Relaxed structures: P21/m HfS3(001) on F-43m SiC(110)

3 cells of HfS3(001) on 4 of SiC(110), with [1-10] along [1-10]; the film is strained by −1.1% and −1.4% in the plane and +1.0% along its normal. The learned potential PET-MAD placed the film on the substrate, for up to three pairs of terminations. DFT then relaxed up to 6 Å on each side of the interface, with the rest of the substrate held and the rest of the film rigid, and the same atoms of each slab alone.

The interface (48 C, 18 Hf, 54 S and 48 Si atoms), relaxed in r2SCAN+rVV10:
168
Lattice="6.1523 0 0 0 8.7007 0 0 0 56" pbc="T T F"
C 3.074 1.129 6.679
C 6.15 1.129 6.679
C 3.074 5.479 6.679
C 6.15 5.479 6.679
Si 1.534 1.952 6.917
Si 4.611 1.952 6.917
Si 1.534 6.303 6.917
Si 4.611 6.303 6.917
Si 3.075 0.003 8.148
Si 6.151 0.003 8.148
Si 3.075 4.353 8.148
Si 6.151 4.353 8.148
C 1.536 3.291 8.186
C 4.612 3.291 8.186
C 1.536 7.641 8.186
C 4.612 7.641 8.186
C 3.075 1.085 9.73
C 6.151 1.085 9.73
C 3.075 5.435 9.73
C 6.151 5.435 9.73
Si 1.537 2.173 9.757
Si 4.613 2.173 9.757
Si 1.537 6.523 9.757
Si 4.613 6.523 9.757
Si 3.075 0.003 11.271
Si 6.151 0.003 11.271
C 1.536 3.267 11.275
C 4.613 3.267 11.275
Si 3.075 4.353 11.271
Si 6.151 4.353 11.271
C 1.536 7.617 11.275
C 4.613 7.617 11.275
C 0 1.088 12.81
C 3.076 1.088 12.81
Si 1.538 2.175 12.81
Si 4.614 2.175 12.81
C 0 5.438 12.81
C 3.076 5.438 12.81
Si 1.538 6.526 12.81
Si 4.614 6.526 12.81
Si 0 0 14.348
Si 3.076 0 14.348
C 1.538 3.263 14.348
C 4.614 3.263 14.348
Si 0 4.35 14.348
Si 3.076 4.35 14.348
C 1.538 7.613 14.348
C 4.614 7.613 14.348
C 0 1.088 15.886
C 3.076 1.088 15.886
Si 1.538 2.175 15.886
Si 4.614 2.175 15.886
C 0 5.438 15.886
C 3.076 5.438 15.886
Si 1.538 6.526 15.886
Si 4.614 6.526 15.886
Si 0 0 17.424
Si 3.076 0 17.424
C 1.538 3.263 17.424
C 4.614 3.263 17.424
Si 0 4.35 17.424
Si 3.076 4.35 17.424
C 1.538 7.613 17.424
C 4.614 7.613 17.424
Si 4.615 2.176 18.95
C 0.002 1.087 18.972
C 3.072 1.088 18.962
Si 1.535 2.177 18.977
C 0.002 5.438 18.973
C 3.073 5.439 18.964
Si 1.537 6.526 18.974
Si 4.616 6.527 18.953
C 1.532 3.268 20.539
C 4.614 3.257 20.463
Si 3.076 4.346 20.497
Si 6.146 4.351 20.514
C 1.536 7.609 20.536
C 4.618 7.607 20.471
Si 0.001 8.696 20.513
Si 3.075 8.692 20.492
C 3.057 1.105 22.02
Si 4.605 2.167 22.006
C 3.06 5.45 22.036
Si 4.595 6.533 22.029
C 0.011 1.099 22.081
Si 1.542 2.166 22.085
C 0.006 5.458 22.092
Si 1.541 6.519 22.091
C 4.597 3.237 23.411
C 4.56 7.622 23.433
Si 6.06 4.219 23.496
Si 3.197 4.307 23.486
Si 6.044 8.588 23.517
Si 3.152 8.675 23.478
C 1.577 3.35 23.667
C 1.542 7.71 23.653
S 3.443 1.293 25.389
S 3.616 5.538 25.402
S 1.607 7.092 25.403
S 1.564 2.843 25.482
S 5.707 0.181 25.684
S 5.772 4.421 25.695
Hf 1.607 0.675 27.018
Hf 3.64 3.521 26.984
Hf 5.689 6.602 26.962
S 3.637 7.934 27.939
S 5.694 2.152 27.968
S 1.613 5.06 27.955
S 4.667 5.058 28.812
S 2.611 2.144 28.878
S 0.568 7.927 28.872
Hf 4.67 0.699 29.811
Hf 0.568 3.599 29.811
Hf 2.619 6.499 29.811
S 0.382 1.549 31.38
S 4.85 2.762 31.372
S 2.433 4.449 31.38
S 0.748 5.662 31.372
S 4.484 7.349 31.38
S 2.799 8.562 31.372
S 4.923 0.525 34.473
S 2.507 2.215 34.464
S 0.822 3.425 34.473
S 4.558 5.115 34.464
S 2.872 6.325 34.473
S 0.456 8.016 34.464
Hf 0.641 1.367 36.034
Hf 2.692 4.268 36.034
Hf 4.743 7.168 36.034
S 4.746 2.82 36.953
S 0.644 5.72 36.953
S 2.695 8.62 36.953
S 1.669 2.817 37.9
S 3.72 5.717 37.9
S 5.771 8.617 37.9
Hf 3.721 1.37 38.82
Hf 5.772 4.27 38.82
Hf 1.67 7.17 38.82
S 1.851 0.533 40.381
S 5.586 2.22 40.388
S 3.901 3.433 40.381
S 1.484 5.12 40.388
S 5.952 6.333 40.381
S 3.535 8.02 40.388
S 3.974 1.195 43.481
S 1.558 2.886 43.472
S 6.025 4.096 43.481
S 3.609 5.786 43.472
S 1.924 6.996 43.481
S 5.66 8.687 43.472
Hf 5.845 2.038 45.043
Hf 1.743 4.939 45.043
Hf 3.794 7.839 45.043
S 1.745 0.587 45.955
S 3.796 3.487 45.955
S 5.846 6.387 45.955
S 4.821 0.587 46.9
S 0.719 3.487 46.9
S 2.77 6.387 46.9
Hf 2.769 2.039 47.816
Hf 4.82 4.939 47.816
Hf 0.718 7.84 47.816
S 0.893 1.195 49.373
S 4.635 2.892 49.386
S 2.944 4.095 49.373
S 0.534 5.792 49.386
S 4.995 6.996 49.373
S 2.584 8.692 49.386

The strained slab of P21/m HfS3(001) alone (18 Hf and 54 S atoms), relaxed in r2SCAN+rVV10:
72
Lattice="6.1523 0 0 0 8.7007 0 0 0 38.4" pbc="T T F"
S 3.458 1.561 7.227
S 1.76 2.764 7.233
S 5.508 4.461 7.227
S 3.81 5.665 7.233
S 1.407 7.362 7.227
S 5.861 8.565 7.233
Hf 1.585 0.711 8.794
Hf 3.636 3.611 8.794
Hf 5.687 6.511 8.794
S 5.687 2.161 9.717
S 1.586 5.061 9.717
S 3.636 7.961 9.717
S 2.611 2.161 10.664
S 4.662 5.061 10.664
S 0.56 7.961 10.664
Hf 4.661 0.709 11.585
Hf 0.56 3.61 11.585
Hf 2.611 6.51 11.585
S 4.842 2.773 13.146
S 0.74 5.673 13.146
S 2.791 8.573 13.146
S 0.374 1.56 13.154
S 2.425 4.46 13.154
S 4.476 7.36 13.154
S 4.915 0.535 16.247
S 2.498 2.226 16.238
S 0.813 3.436 16.247
S 4.549 5.126 16.238
S 2.864 6.336 16.247
S 0.448 8.026 16.238
Hf 0.633 1.378 17.808
Hf 2.684 4.279 17.808
Hf 4.734 7.179 17.808
S 4.738 2.831 18.727
S 0.636 5.731 18.727
S 2.687 8.631 18.727
S 1.661 2.828 19.674
S 3.712 5.728 19.674
S 5.763 8.628 19.674
Hf 3.713 1.38 20.594
Hf 5.764 4.28 20.594
Hf 1.662 7.181 20.594
S 1.842 0.543 22.155
S 5.578 2.231 22.163
S 3.893 3.443 22.155
S 1.476 5.131 22.163
S 5.944 6.344 22.155
S 3.527 8.031 22.163
S 1.55 2.897 25.247
S 3.601 5.797 25.247
S 5.651 8.697 25.247
S 3.966 1.206 25.256
S 6.017 4.106 25.256
S 1.915 7.007 25.256
Hf 5.837 2.049 26.817
Hf 1.735 4.949 26.817
Hf 3.786 7.849 26.817
S 1.737 0.598 27.729
S 3.787 3.498 27.729
S 5.838 6.398 27.729
S 4.812 0.598 28.674
S 0.711 3.498 28.674
S 2.762 6.398 28.674
Hf 2.761 2.05 29.59
Hf 4.811 4.95 29.59
Hf 0.71 7.85 29.59
S 0.885 1.206 31.147
S 2.936 4.106 31.147
S 4.987 7.006 31.147
S 2.576 0.002 31.16
S 4.627 2.902 31.16
S 0.525 5.803 31.16
